Relaxed structures: Pmc21 AlInN2(010) [wurtzite (10-10)] on P63mc GaN(10-10)

1 cell of AlInN2(010) on 1 of GaN(10-10), with [100] along [1-210]; the film is strained by −3.2% and −3.5% in the plane and +2.7% along its normal. The learned potential PET-MAD placed the film on the substrate, for up to three pairs of terminations. DFT then relaxed up to 6 Å on each side of the interface, with the rest of the substrate held and the rest of the film rigid, and the same atoms of each slab alone.

The strained slab of Pmc21 AlInN2(010) [wurtzite (10-10)] alone (8 Al, 8 In and 16 N atoms), relaxed in r2SCAN+rVV10:
32
Lattice="3.1824 0 0 0 5.1828 0 0 0 34.56" pbc="T T F"
N 1.596 3.014 6.535
In 1.596 5.058 6.627
Al 0.005 2.586 7.398
N 0.005 0.746 7.656
N 0.005 3.326 9.165
Al 0.005 5.162 9.379
N 1.596 0.467 10.274
In 1.597 2.619 10.342
In 1.598 0.016 12.373
N 1.597 3.052 12.466
Al 0.006 2.571 13.388
N 0.007 0.722 13.553
N 0.007 3.314 15.092
Al 0.007 5.162 15.258
N 1.598 0.461 16.181
In 1.598 2.608 16.274
In 1.598 0.016 18.291
N 1.597 3.052 18.384
Al 0.006 2.571 19.306
N 0.007 0.722 19.471
N 0.007 3.314 21.011
Al 0.007 5.162 21.176
N 1.598 0.461 22.099
In 1.598 2.608 22.192
In 1.599 0.029 24.211
N 1.599 3.063 24.285
Al 0.008 2.573 25.173
N 0.008 0.735 25.387
N 0.007 3.338 26.898
Al 0.01 5.179 27.148
In 1.598 2.467 27.924
N 1.6 0.427 28.02
